Relaxed point defects in GaAlTl2Te4 (I-42m)

Each is one defect in a periodic cell, named by the atoms that it adds and removes. Nearby atoms may have rearranged, and its site needn't be the most stable one. Unless it was free, the lattice is the bulk crystal's, which may come from another functional.

One Te vacancy (Al6Ga6Te23Tl12, charge +2), loosely relaxed in r2SCAN+rVV10:
47
Lattice="4.2481 4.2481 10.2376 -4.2481 -4.2481 10.2376 8.4962 -8.4962 0" pbc="T T T"
Te 5.729 -5.678 1.7
Te 2.781 -2.807 1.7
Ga 4.26 -4.235 3.389
Al -0.76 -0.808 4.036
Te 7.044 -7.08 5.138
Te 2.875 -5.676 5.138
Te 5.665 -2.779 5.103
Te 1.474 -1.446 5.153
Tl 4.366 -8.365 6.822
Al 4.282 -4.216 6.83
Tl 8.585 -4.173 6.811
Tl 0.132 -4.129 6.803
Ga 0.053 0.04 6.883
Tl 4.345 0.089 6.857
Te 1.416 -7.033 8.538
Te 9.96 -6.962 8.538
Te 5.732 -5.646 8.538
Te 2.812 -2.797 8.527
Te 7.128 -1.436 8.52
Te -1.368 -1.41 8.581
Ga 3.772 3.716 9.826
Tl 4.2 -8.36 10.197
Al 8.544 -8.436 10.241
Tl 0.097 -4.234 10.247
Ga 4.244 -4.244 10.228
Tl 8.399 -4.206 10.249
Tl 4.306 -0.126 10.217
Al 0.012 -8.483 10.256
Te 7.05 -7.03 11.918
Te 5.646 -2.79 11.939
Te 1.495 -1.404 11.915
Te 2.739 2.665 11.92
Te 2.832 -5.684 11.955
Ga 8.539 -8.446 13.566
Tl 8.349 -4.149 13.606
Tl 4.207 -8.376 13.676
Tl 0.08 -4.248 13.656
Al 4.251 -4.24 13.663
Tl 4.32 -0.19 13.671
Te 9.971 -6.931 15.262
Te 5.732 -5.661 15.336
Te -1.315 -1.364 15.323
Te 2.805 -2.804 15.355
Al 0.099 0.062 17.024
Ga 4.282 -4.23 17.054
Te 7.092 -7.045 18.731
Te 1.52 -1.415 18.725

One Te vacancy (Al6Ga6Te23Tl12, charge -2), loosely relaxed in r2SCAN+rVV10:
47
Lattice="4.2481 4.2481 10.2376 -4.2481 -4.2481 10.2376 8.4962 -8.4962 0" pbc="T T T"
Te 5.656 -5.713 1.703
Te 2.816 -2.838 1.687
Al 8.798 -8.116 3.328
Ga 4.233 -4.271 3.414
Te 2.821 -5.712 5.113
Te 5.618 -2.819 5.114
Te 6.939 -7.114 5.221
Te 1.472 -1.415 5.168
Tl 8.405 -4.176 6.659
Ga 8.468 -8.515 6.82
Tl -0.128 -4.433 6.756
Al 4.23 -4.286 6.834
Tl 4.138 -8.502 6.879
Tl 4.228 -0.133 6.869
Te 1.383 -7.091 8.504
Te 9.87 -7.048 8.54
Te 2.768 -2.86 8.536
Te 7.061 -1.463 8.534
Te 5.684 -5.692 8.552
Te -1.367 -1.506 8.572
Tl 4.324 -8.915 10.226
Tl 8.639 -4.315 10.229
Al 8.489 -0.033 10.22
Tl 4.233 0.35 10.215
Tl 0.146 -4.279 10.259
Ga 4.241 -4.269 10.252
Al 0.011 -0.015 10.262
Ga 4.657 -12.131 10.425
Te 2.84 -5.764 11.922
Te 5.615 -2.783 11.936
Te 7.007 -7.148 11.956
Te 1.487 -1.398 11.97
Te 3.052 3.044 11.963
Tl 4.5 -9.274 13.552
Al 4.195 -4.255 13.596
Tl 8.587 -4.334 13.611
Tl -0.442 -4.043 13.559
Ga 0 -0.011 13.678
Tl 4.179 0.303 13.662
Te 5.65 -5.669 15.289
Te 2.713 -2.877 15.321
Te 9.856 -7.037 15.396
Te -1.36 -1.471 15.432
Ga 4.197 -4.286 17.012
Al 8.477 -8.478 17.179
Te 6.882 -7.038 18.646
Te 1.505 -1.362 18.787

One Ga vacancy (Al6Ga5Te24Tl12, charge -3), relaxed in r2SCAN+rVV10:
47
Lattice="4.2481 4.2481 10.2376 -4.2481 -4.2481 10.2376 8.4962 -8.4962 0" pbc="T T T"
Te 5.697 -5.658 1.696
Te 2.795 -2.839 1.696
Al 8.497 -8.49 3.251
Ga 4.244 -4.251 3.417
Te 1.441 -1.414 5.049
Te 7.051 -7.081 5.052
Te 2.852 -5.703 5.114
Te 5.641 -2.795 5.105
Ga 0.001 0.001 6.75
Tl -0.066 -4.416 6.8
Al 4.249 -4.247 6.819
Tl 8.561 -4.072 6.811
Tl 4.145 -8.547 6.881
Tl 4.352 0.039 6.868
Te 1.395 -7.052 8.507
Te 9.873 -7.058 8.495
Te 5.717 -5.673 8.495
Te 2.782 -2.819 8.495
Te -1.374 -1.431 8.504
Te 7.095 -1.445 8.519
Tl 4.283 -8.846 10.234
Al 8.499 -8.491 10.249
Ga 4.247 -4.248 10.188
Tl 4.211 0.374 10.224
Tl -0.309 -4.263 10.257
Tl 8.798 -4.233 10.266
Te 2.849 -5.705 11.884
Te 5.646 -2.783 11.875
Te 5.743 -11.209 12.04
Te 7.059 -7.078 11.967
Te 1.44 -1.411 11.969
Te 2.759 2.723 12.04
Tl 8.612 -4.358 13.65
Al 4.252 -4.244 13.552
Tl -0.109 -4.135 13.638
Tl 4.399 -8.654 13.68
Ga 8.488 -8.502 13.723
Tl 4.093 0.163 13.669
Te 5.682 -5.646 15.285
Te 2.817 -2.846 15.283
Te 9.853 -7.082 15.486
Te -1.366 -1.421 15.496
Ga 4.241 -4.253 17.025
Al 8.49 -8.494 17.312
Te 6.946 -6.976 18.728
Te 1.547 -1.515 18.719
Al 4.249 -4.246 20.456

One Al vacancy (Al5Ga6Te24Tl12, charge -3), relaxed in r2SCAN+rVV10:
47
Lattice="4.2481 4.2481 10.2376 -4.2481 -4.2481 10.2376 8.4962 -8.4962 0" pbc="T T T"
Ga -0.002 -0.002 0.167
Te 5.699 -5.656 1.689
Te 2.804 -2.839 1.687
Ga 4.245 -4.253 3.415
Te 2.847 -5.695 5.131
Te 5.647 -2.804 5.122
Te 6.936 -6.981 5.18
Te 1.559 -1.519 5.175
Ga 0.003 -0.001 6.593
Tl 4.299 -8.353 6.844
Tl 8.418 -4.27 6.772
Tl 0.063 -4.221 6.767
Al 4.248 -4.247 6.84
Tl 4.198 -0.153 6.839
Te 9.867 -7.073 8.408
Te -1.364 -1.418 8.415
Te 1.395 -7.039 8.528
Te 7.101 -1.456 8.54
Te 5.68 -5.649 8.574
Te 2.808 -2.851 8.569
Tl 4.399 -8.617 10.219
Tl 8.579 -4.347 10.249
Al 0.007 0.002 10.168
Tl 4.105 0.121 10.215
Ga 4.239 -4.254 10.309
Tl -0.08 -4.148 10.252
Te 5.747 -11.201 11.827
Te 2.741 2.699 11.823
Te 7.062 -7.086 11.909
Te 1.433 -1.416 11.914
Te 2.85 -5.715 12.005
Te 5.642 -2.789 11.99
Tl -0.337 -4.271 13.627
Tl 8.827 -4.22 13.625
Tl 4.271 -8.91 13.665
Al 4.248 -4.247 13.679
Ga -0.008 -0.008 13.65
Tl 4.228 0.402 13.659
Te 9.868 -7.058 15.391
Te 5.714 -5.672 15.366
Te 2.781 -2.823 15.367
Te -1.382 -1.442 15.409
Ga 4.245 -4.252 17.053
Al 0.001 0.001 17.142
Te 7.056 -7.08 18.822
Te 1.441 -1.415 18.823
Al 4.253 -4.247 20.452

One Tl vacancy (Al6Ga6Te24Tl11, charge -1), relaxed in r2SCAN+rVV10:
47
Lattice="4.2481 4.2481 10.2376 -4.2481 -4.2481 10.2376 8.4962 -8.4962 0" pbc="T T T"
Te 5.724 -5.672 1.696
Te 2.798 -2.831 1.693
Ga 4.247 -4.282 3.398
Al 0.035 0.003 3.408
Te 7.055 -7.088 5.103
Te 2.854 -5.696 5.142
Te 5.647 -2.806 5.095
Te 1.473 -1.432 5.12
Tl 8.491 -4.245 6.637
Tl -0.009 -4.242 6.829
Al 4.271 -4.239 6.831
Ga -0.015 -0.025 6.825
Tl 4.251 0 6.839
Tl 4.249 -8.495 7.21
Te 1.421 -7.05 8.537
Te 9.879 -7.052 8.523
Te 5.703 -5.67 8.536
Te 2.798 -2.815 8.524
Te 7.114 -1.444 8.535
Te -1.423 -1.444 8.55
Al 0.032 -8.499 10.24
Al 8.47 -8.486 10.24
Ga 4.246 -4.265 10.234
Tl 4.244 0.006 10.224
Tl 8.497 -4.25 10.263
Tl 0.005 -4.246 10.251
Te 5.647 -11.292 11.915
Te 7.024 -7.071 11.935
Te 2.849 -5.708 11.932
Te 5.635 -2.798 11.948
Te 1.45 -1.412 11.934
Te 2.862 2.794 11.958
Tl 4.252 -8.504 13.317
Ga 8.493 -8.466 13.641
Tl 0.003 -4.25 13.621
Al 4.22 -4.249 13.648
Tl 4.254 -0.005 13.687
Tl 8.494 -4.245 13.769
Te 5.691 -5.655 15.345
Te -1.401 -1.441 15.344
Te 9.889 -7.043 15.372
Te 2.776 -2.815 15.356
Al 8.473 -8.497 17.069
Ga 4.256 -4.229 17.063
Te 7.039 -7.071 18.775
Te 1.451 -1.428 18.759
Ga 8.488 -8.488 20.47

One interstitial Te atom (Al6Ga6Te25Tl12, charge -2), loosely relaxed in r2SCAN+rVV10:
49
Lattice="4.2481 4.2481 10.2376 -4.2481 -4.2481 10.2376 8.4962 -8.4962 0" pbc="T T T"
Te 2.734 -3.591 1.622
Te 5.824 -5.883 1.679
Al 8.514 -8.42 3.393
Ga 4.362 -4.553 3.45
Te 5.565 -2.844 5.013
Te 6.934 -7.087 5.152
Te 2.826 -5.783 5.178
Te 1.362 -1.348 5.192
Al 4.284 -4.308 6.796
Tl 8.465 -4.177 6.799
Tl 4.18 -8.498 6.884
Ga 8.343 -8.534 6.866
Tl -0.133 -4.346 6.863
Tl 4.35 0.074 6.855
Te 2.946 -2.745 8.424
Te 7.084 -1.502 8.389
Te 1.413 -7.125 8.528
Te 9.787 -7.073 8.541
Te 5.688 -5.742 8.521
Te -1.494 -1.507 8.623
Tl 0.405 -4.083 10.117
Al 8.662 -0.309 10.095
Ga 4.412 -12.563 10.208
Tl 4.229 -8.747 10.229
Ga 4.256 -4.273 10.179
Tl 8.595 -4.346 10.23
Tl 4.043 0.297 10.185
Al 8.404 -8.498 10.276
Te 6.975 -7.042 11.946
Te 2.767 -5.671 11.894
Te -1.936 -5.054 11.899
Te 5.614 -2.809 11.86
Te 1.397 -1.378 11.996
Te 11.195 -5.643 12.051
Te 5.694 -10.782 12.394
Tl 8.52 -4.319 13.65
Al 4.251 -4.242 13.559
Ga 8.38 -8.447 13.73
Tl 4.055 0.271 13.746
Tl 4.11 -8.368 13.755
Tl 0.096 -3.98 13.919
Te 5.683 -5.698 15.238
Te 2.936 -2.784 15.319
Te 9.816 -7.016 15.427
Te 6.987 -9.847 15.474
Ga 4.298 -4.288 16.988
Al 8.401 -8.451 17.145
Te 1.449 -1.519 18.496
Te 6.785 -6.993 18.593

One interstitial Ga atom (Al6Ga7Te24Tl12, charge +3), loosely relaxed in r2SCAN+rVV10:
49
Lattice="4.2481 4.2481 10.2376 -4.2481 -4.2481 10.2376 8.4962 -8.4962 0" pbc="T T T"
Te 5.732 -5.662 1.707
Te 2.708 -3.001 1.692
Ga 2.62 -0.671 2.865
Al 8.131 -8.529 3.442
Ga 4.27 -4.331 3.474
Te 6.898 -6.991 5.136
Te 2.803 -5.716 5.14
Te 5.581 -2.766 5.12
Te 1.331 -1.437 5.057
Tl 4.232 -8.544 6.82
Al 4.206 -4.261 6.835
Tl -0.086 -4.232 6.792
Tl 8.504 -4.217 6.849
Ga 8.381 -8.31 6.859
Tl 4.15 0.042 6.903
Te 1.423 -7.02 8.475
Te 9.887 -7.005 8.525
Te 5.692 -5.662 8.533
Te 2.754 -2.819 8.529
Te -1.4 -1.452 8.49
Te 7.088 -1.441 8.543
Al 0.137 -8.532 10.15
Al 8.452 -8.481 10.21
Tl 4.268 -8.383 10.165
Tl 0.144 -4.2 10.169
Ga 4.263 -4.209 10.223
Tl 4.161 -0.094 10.191
Ga 4.139 4.09 10.172
Tl 8.47 -4.226 10.262
Te 6.998 -7.083 11.921
Te 5.685 -2.75 11.903
Te 1.438 -1.41 11.931
Te 2.721 2.694 11.914
Te 5.527 -11.43 11.981
Te 2.876 -5.669 11.983
Al 4.416 -4.259 13.621
Tl 8.406 -4.273 13.615
Tl 4.163 -0.023 13.647
Ga 8.445 -8.474 13.65
Tl 4.207 -8.423 13.722
Tl 0.746 -3.924 13.768
Te 2.919 -2.796 15.322
Te -1.396 -1.491 15.342
Te 9.868 -7.053 15.351
Te 5.758 -5.733 15.356
Ga 4.3 -4.354 17.076
Al -0.008 -0.028 17.063
Te 7.044 -7.09 18.776
Te 1.463 -1.472 18.756

One interstitial Ga atom (Al6Ga7Te24Tl12, charge +1), relaxed in r2SCAN+rVV10:
49
Lattice="4.2481 4.2481 10.2376 -4.2481 -4.2481 10.2376 8.4962 -8.4962 0" pbc="T T T"
Te 2.693 -3.13 1.518
Te 5.729 -5.764 1.72
Ga 2.842 -0.804 3.043
Ga 4.2 -4.351 3.374
Al 8.254 -8.513 3.452
Te 5.528 -2.776 5.024
Te 6.887 -7.013 5.116
Te 2.782 -5.702 5.13
Te 1.192 -1.454 5.241
Tl 4.125 -0.065 6.71
Tl 4.207 -8.517 6.817
Al 4.203 -4.24 6.792
Tl 8.442 -4.23 6.763
Ga 8.252 -8.415 6.892
Tl -0.1 -4.185 6.982
Te 7.1 -1.534 8.44
Te 9.8 -6.983 8.456
Te 5.663 -5.661 8.496
Te 2.757 -2.829 8.523
Te 6.946 -9.917 8.621
Te 1.497 -7.109 8.618
Tl 4.185 -0.001 10.047
Al 8.586 -0.2 10.148
Tl 4.193 -8.504 10.229
Al 8.382 -8.372 10.186
Tl 8.455 -4.271 10.231
Ga 4.26 -4.222 10.226
Ga 4.169 4.168 10.206
Tl 0.079 -4.275 10.347
Te 1.479 -1.23 11.802
Te 6.959 -7.01 11.94
Te 5.657 -2.745 11.903
Te 2.768 2.73 11.926
Te 5.556 -11.407 11.971
Te 2.907 -5.64 12.003
Ga 8.476 -8.412 13.605
Tl 8.441 -4.24 13.606
Tl 4.225 -8.492 13.671
Al 4.409 -4.219 13.687
Tl 0.878 -3.598 13.715
Tl 4.22 -0.008 13.671
Te 5.789 -5.756 15.345
Te -1.384 -1.459 15.279
Te 9.888 -7.053 15.365
Te 3.117 -2.745 15.525
Al 8.466 -8.52 17.038
Ga 4.429 -4.367 17.131
Te 6.999 -7.109 18.749
Te 1.419 -1.449 18.747

One interstitial Al atom (Al7Ga6Te24Tl12, charge +3), loosely relaxed in r2SCAN+rVV10:
49
Lattice="4.2481 4.2481 10.2376 -4.2481 -4.2481 10.2376 8.4962 -8.4962 0" pbc="T T T"
Te 5.734 -5.66 1.704
Te 2.726 -2.986 1.692
Al 2.577 -0.688 2.886
Al 8.132 -8.524 3.441
Ga 4.281 -4.331 3.477
Te 6.9 -6.985 5.13
Te 2.802 -5.712 5.137
Te 5.591 -2.772 5.126
Te 1.332 -1.432 5.07
Tl 4.228 -8.546 6.82
Al 4.207 -4.261 6.835
Tl -0.098 -4.234 6.798
Tl 8.498 -4.207 6.849
Ga 8.358 -8.297 6.873
Tl 4.142 0.049 6.894
Te 1.418 -7.02 8.469
Te 9.886 -7.004 8.524
Te 5.693 -5.662 8.532
Te 2.754 -2.821 8.53
Te -1.404 -1.451 8.495
Te 7.084 -1.442 8.544
Al 0.139 -8.538 10.144
Al 8.457 -8.482 10.213
Tl 4.266 -8.378 10.165
Tl 0.155 -4.207 10.178
Ga 4.265 -4.211 10.224
Tl 4.176 -0.102 10.186
Ga 4.14 4.085 10.169
Tl 8.47 -4.23 10.263
Te 7.005 -7.082 11.922
Te 5.686 -2.75 11.904
Te 1.447 -1.405 11.929
Te 2.725 2.695 11.917
Te 5.549 -11.441 11.979
Te 2.878 -5.675 11.978
Ga 8.455 -8.473 13.65
Al 4.411 -4.262 13.618
Tl 8.404 -4.27 13.615
Tl 4.178 -0.03 13.649
Tl 4.224 -8.428 13.717
Tl 0.721 -3.929 13.756
Te 2.903 -2.807 15.314
Te -1.396 -1.482 15.342
Te 9.873 -7.047 15.35
Te 5.754 -5.731 15.355
Ga 4.29 -4.354 17.072
Al -0.007 -0.021 17.061
Te 7.045 -7.087 18.78
Te 1.461 -1.473 18.75

One interstitial Tl atom (Al6Ga6Te24Tl13, charge +3), relaxed in r2SCAN+rVV10:
49
Lattice="4.2481 4.2481 10.2376 -4.2481 -4.2481 10.2376 8.4962 -8.4962 0" pbc="T T T"
Te 2.663 -3.221 1.63
Te 5.742 -5.734 1.727
Al 8.128 -8.508 3.446
Ga 4.26 -4.394 3.468
Te 5.543 -2.778 5.097
Te 1.273 -1.431 5.084
Te 6.863 -7.015 5.169
Te 2.783 -5.751 5.155
Tl 4.216 -8.549 6.836
Al 4.199 -4.284 6.824
Tl -0.075 -4.118 6.801
Ga 8.35 -8.393 6.856
Tl 8.464 -4.273 6.853
Tl 4.103 -0.001 6.862
Te 1.425 -7.04 8.525
Te 9.846 -7.038 8.514
Te 5.669 -5.68 8.533
Te 2.775 -2.813 8.523
Te -1.455 -1.481 8.538
Te 7.086 -1.501 8.512
Tl 0.232 -4.125 10.124
Tl 4.147 -0.04 10.134
Al 8.403 -8.474 10.211
Tl 4.215 -8.376 10.178
Ga 12.586 -4.363 10.165
Ga 4.267 -4.212 10.231
Tl 8.457 -4.274 10.268
Te 5.321 -11.26 11.941
Te 6.976 -7.079 11.935
Te 5.695 -2.734 11.885
Te 1.458 -1.362 11.912
Te 2.716 2.697 11.915
Te 2.874 -5.633 12.025
Tl -1.41 -4.83 12.906
Al 4.488 -4.251 13.631
Tl 8.436 -4.272 13.623
Tl 4.154 0.035 13.631
Ga 8.435 -8.465 13.65
Tl 4.154 -8.407 13.764
Tl 0.972 -3.721 13.881
Te -1.393 -1.515 15.328
Te 9.863 -7.067 15.359
Te 5.789 -5.762 15.352
Te 3.146 -2.706 15.416
Ga 4.377 -4.416 17.124
Al -0.023 -0.046 17.062
Te 6.981 -7.109 18.727
Te 1.449 -1.448 18.785
Al 4.389 -4.383 20.389

One interstitial Tl atom (Al6Ga6Te24Tl13, charge +1), loosely relaxed in r2SCAN+rVV10:
49
Lattice="4.2481 4.2481 10.2376 -4.2481 -4.2481 10.2376 8.4962 -8.4962 0" pbc="T T T"
Te 5.707 -5.793 1.641
Te 2.927 -2.813 1.794
Al 8.331 -8.518 3.404
Ga 4.276 -4.456 3.404
Tl 4.022 -0.94 5.02
Te 6.941 -7.07 5.12
Te 2.803 -5.794 5.142
Te 5.882 -3.255 5.128
Te 1.068 -1.575 5.144
Tl -0.107 -4.384 6.711
Tl 8.573 -4.327 6.837
Tl 4.237 -8.553 6.864
Ga 8.31 -8.511 6.862
Al 4.285 -4.442 6.86
Tl 4.267 0.474 7.587
Te 2.919 -2.818 8.447
Te 1.411 -7.131 8.497
Te 9.788 -7.033 8.471
Te 7.049 -1.456 8.549
Te 5.717 -5.793 8.608
Te -1.471 -1.487 8.629
Tl 0.36 -4.337 9.854
Al 8.392 -8.41 10.218
Ga 4.255 -4.291 10.232
Tl 8.464 -4.265 10.241
Tl 4.207 -8.51 10.263
Ga 12.628 -4.194 10.255
Al 8.509 -0.042 10.252
Tl 4.589 0.007 10.594
Te 1.568 -1.155 11.842
Te 2.776 2.763 11.889
Te 5.524 -11.295 11.993
Te 6.973 -7.041 11.973
Te 2.807 -5.703 11.953
Te 5.648 -2.853 11.967
Tl 0.06 -3.64 12.798
Ga 8.493 -8.425 13.645
Tl 8.459 -4.282 13.645
Tl 4.331 -8.584 13.661
Al 4.212 -4.29 13.668
Tl 4.192 -0.148 13.775
Te 9.898 -7.021 15.361
Te 5.665 -5.718 15.355
Te 2.704 -2.892 15.35
Te -1.316 -1.481 15.356
Ga 4.195 -4.31 17.045
Al 8.496 -8.448 17.068
Te 6.978 -7.057 18.733
Te 1.517 -1.24 18.852

Te in place of one Ga atom (Al6Ga5Te25Tl12, charge +3), relaxed in r2SCAN+rVV10:
48
Lattice="4.2481 4.2481 10.2376 -4.2481 -4.2481 10.2376 8.4962 -8.4962 0" pbc="T T T"
Al 4.234 -4.234 0.042
Te 5.73 -5.668 1.695
Te 2.748 -2.82 1.721
Ga 4.258 -4.232 3.416
Al -0.006 -0.072 3.565
Te 5.672 -2.781 5.124
Te 7.103 -7.024 5.156
Te 2.898 -5.669 5.172
Te 1.537 -1.425 5.194
Tl 4.447 -8.291 6.823
Tl 8.417 -4.323 6.836
Tl 0.127 -4.086 6.844
Al 4.297 -4.211 6.865
Tl 4.26 -0.094 6.873
Ga 0.055 0.032 6.871
Te -1.386 -1.442 8.53
Te 1.396 -7.002 8.59
Te 9.949 -6.989 8.587
Te 5.731 -5.659 8.575
Te 2.817 -2.826 8.585
Te 7.093 -1.462 8.586
Te 12.476 -4.325 10.118
Tl 4.166 -8.456 10.191
Al 8.503 -8.479 10.226
Ga 4.247 -4.285 10.283
Tl 8.388 -4.279 10.29
Tl 0.049 -4.246 10.285
Tl 4.218 -0.087 10.273
Te 5.543 -11.412 11.927
Te 6.994 -7.061 11.892
Te 1.473 -1.457 11.893
Te 2.855 -5.737 12.009
Te 5.644 -2.816 11.997
Te 2.652 2.55 12.413
Ga 8.47 -8.511 13.503
Tl 0.044 -4.357 13.632
Tl 8.429 -4.073 13.647
Tl 4.239 -8.411 13.706
Al 4.18 -4.21 13.67
Tl 4.376 -0.172 13.772
Te 10.007 -6.905 15.05
Te -1.417 -1.532 15.15
Te 2.781 -2.85 15.445
Te 5.792 -5.669 15.516
Al -0.007 -0.068 16.721
Ga 4.264 -4.241 17.159
Te 6.976 -6.891 18.116
Te 1.47 -1.373 18.512

Te in place of one Ga atom (Al6Ga5Te25Tl12, charge +1), relaxed in r2SCAN+rVV10:
48
Lattice="4.2481 4.2481 10.2376 -4.2481 -4.2481 10.2376 8.4962 -8.4962 0" pbc="T T T"
Te 5.718 -5.672 1.697
Te 2.782 -2.817 1.694
Ga 4.243 -4.252 3.408
Al 8.495 -8.489 3.579
Te 2.847 -5.698 5.13
Te 5.642 -2.799 5.12
Te 7.02 -7.051 5.193
Te 1.459 -1.455 5.187
Tl 4.302 -8.462 6.815
Tl 8.455 -4.299 6.802
Tl 0.018 -4.208 6.813
Al 4.249 -4.249 6.832
Tl 4.185 -0.05 6.809
Ga -0.007 -0.007 6.879
Te 1.403 -7.042 8.534
Te 9.912 -7.026 8.545
Te 5.701 -5.673 8.545
Te 2.798 -2.828 8.548
Te 7.103 -1.452 8.539
Te -1.422 -1.476 8.567
Al 0.003 -8.492 10.243
Tl 4.226 -8.433 10.199
Ga 4.251 -4.253 10.248
Tl 4.269 -0.063 10.195
Al 0.004 0.001 10.228
Tl 0.063 -4.267 10.265
Te -4.222 -4.231 10.273
Tl 8.456 -4.228 10.26
Te 7.029 -7.064 11.908
Te 5.662 -2.791 11.939
Te 1.475 -1.427 11.912
Te 2.843 -5.706 11.954
Te 5.73 -11.21 12.242
Te 2.771 2.75 12.198
Tl 0.045 -4.274 13.64
Al 4.254 -4.244 13.642
Tl 8.441 -4.205 13.636
Ga 0 0 13.589
Tl 4.222 -8.416 13.698
Tl 4.288 -0.075 13.693
Te 9.911 -7.01 15.257
Te -1.407 -1.479 15.27
Te 5.707 -5.662 15.357
Te 2.799 -2.826 15.352
Al 0.004 0 16.899
Ga 4.249 -4.246 17.066
Te 6.968 -7.01 18.447
Te 1.507 -1.521 18.436

Te in place of one Al atom (Al5Ga6Te25Tl12, charge +1), relaxed in r2SCAN+rVV10:
48
Lattice="4.2481 4.2481 10.2376 -4.2481 -4.2481 10.2376 8.4962 -8.4962 0" pbc="T T T"
Al 4.249 -4.248 0.003
Te 5.721 -5.679 1.704
Te 2.774 -2.818 1.698
Te 8.487 -8.501 3.372
Ga 4.24 -4.254 3.392
Te 2.844 -5.707 5.104
Te 5.644 -2.795 5.094
Te 6.981 -6.965 5.471
Te 1.528 -1.509 5.464
Tl 4.227 -8.549 6.835
Tl -0.065 -4.29 6.84
Al 4.248 -4.25 6.795
Tl 8.559 -4.194 6.846
Tl 4.285 0.056 6.837
Ga 8.492 -8.497 6.991
Te 1.395 -7.056 8.514
Te 5.7 -5.676 8.487
Te 2.793 -2.825 8.483
Te 7.097 -1.445 8.529
Te 9.904 -7.013 8.643
Te -1.415 -1.488 8.654
Tl 4.204 -8.423 10.191
Ga 4.241 -4.256 10.227
Tl 4.276 -0.073 10.186
Al 8.495 -8.494 10.307
Tl 0.054 -4.289 10.25
Tl 8.447 -4.218 10.253
Te 5.732 -11.23 11.679
Te 2.77 2.719 11.67
Te 2.835 -5.704 11.944
Te 5.652 -2.794 11.926
Te 7.018 -7.065 11.971
Te 1.471 -1.43 11.973
Tl 0.039 -4.272 13.621
Al 4.246 -4.245 13.631
Tl 8.445 -4.22 13.623
Ga 8.491 -8.498 13.66
Tl 4.229 -8.432 13.696
Tl 4.271 -0.066 13.691
Te 9.92 -7.023 15.326
Te 5.701 -5.67 15.324
Te 2.793 -2.823 15.325
Te -1.423 -1.471 15.343
Ga 4.241 -4.254 17.046
Al 0.004 0.005 17.001
Te 7.036 -7.047 18.682
Te 1.468 -1.445 18.679
Ga 0 -0.004 20.309

Te in place of one Tl atom (Al6Ga6Te25Tl11, charge +3), loosely relaxed in r2SCAN+rVV10:
48
Lattice="4.2481 4.2481 10.2376 -4.2481 -4.2481 10.2376 8.4962 -8.4962 0" pbc="T T T"
Te 5.84 -5.587 1.643
Te 2.817 -2.796 1.725
Al 8.401 -8.417 3.418
Ga 4.32 -4.19 3.411
Te 2.851 -5.723 5.014
Te 6.96 -6.983 5.108
Te 1.342 -1.368 5.132
Te 5.652 -2.818 5.222
Tl 4.236 -8.499 6.543
Ga 8.398 -8.399 6.821
Tl -0.006 -4.278 6.754
Al 4.162 -4.339 6.818
Tl 8.491 -4.254 6.928
Tl 4.253 -0.001 6.887
Te 2.744 -2.855 8.505
Te 6.935 -9.877 8.602
Te 1.543 -7.104 8.574
Te 9.872 -7.065 8.554
Te 5.633 -5.798 8.601
Te 7.125 -1.43 8.563
Te 4.362 -8.508 10.122
Ga -4.19 -4.274 10.23
Ga 4.191 -4.226 10.236
Tl 8.533 -4.205 10.237
Tl 4.255 -0.004 10.217
Al -0.004 -8.462 10.256
Tl 0.029 -4.295 10.277
Al 0.037 -0.03 10.261
Te 5.604 -11.156 11.919
Te 6.89 -7.171 11.856
Te 2.917 -5.847 11.917
Te 5.634 -2.824 11.904
Te 2.869 2.828 11.909
Te 1.428 -1.466 11.966
Tl 8.496 -4.218 13.477
Tl 4.249 -0.004 13.627
Al 4.34 -4.324 13.653
Tl -0.002 -4.246 13.72
Ga -0.094 -0.098 13.654
Tl 4.22 -8.499 13.871
Te 9.872 -7.029 15.224
Te 5.771 -5.757 15.353
Te 2.885 -2.88 15.354
Te -1.425 -1.433 15.484
Al 8.576 -8.4 17.057
Ga 4.335 -4.324 17.061
Te 1.504 -1.395 18.738
Te 7.137 -6.923 18.846

Te in place of one Tl atom (Al6Ga6Te25Tl11, charge +1), loosely relaxed in r2SCAN+rVV10:
48
Lattice="4.2481 4.2481 10.2376 -4.2481 -4.2481 10.2376 8.4962 -8.4962 0" pbc="T T T"
Te 5.767 -5.613 1.565
Te 2.803 -2.805 1.607
Ga 4.272 -4.174 3.335
Al 8.436 -8.466 3.356
Te 2.902 -5.681 5.005
Te 1.467 -1.395 4.983
Te 6.967 -7.141 5.081
Te 5.627 -2.716 5.052
Tl 0.019 -4.241 6.666
Al 4.264 -4.231 6.741
Ga -0.01 -0.063 6.744
Tl 4.264 0.006 6.762
Tl 4.267 -8.493 7.31
Tl 8.482 -4.219 7.407
Te 1.442 -6.979 8.425
Te 2.77 -2.811 8.42
Te -1.431 -1.527 8.431
Te 9.881 -7.099 8.455
Te 5.681 -5.662 8.46
Te 7.099 -1.379 8.482
Al 0.03 -8.397 10.113
Tl 0.014 -4.26 10.115
Ga 4.241 -4.22 10.111
Al -0.012 -0.094 10.101
Tl 4.238 0.012 10.11
Tl 8.467 -4.259 10.698
Te 4.252 -8.518 11.446
Te 5.591 -11.236 11.821
Te 6.977 -7.159 11.806
Te 2.904 -5.761 11.834
Te 1.461 -1.446 11.83
Te 2.878 2.802 11.848
Te 5.609 -2.799 11.856
Tl 0.014 -4.251 13.536
Al 4.294 -4.28 13.599
Ga -0.004 -0.094 13.566
Tl 4.254 0.008 13.566
Tl 8.473 -4.254 13.977
Tl 4.253 -8.514 14.596
Te 9.853 -7.061 15.22
Te 2.787 -2.838 15.229
Te 5.758 -5.613 15.326
Te -1.356 -1.546 15.288
Ga 4.25 -4.185 16.99
Al 0.005 -0.016 16.965
Te 7.069 -7.086 18.667
Te 1.49 -1.431 18.659
Ga -0.009 -0.031 20.329
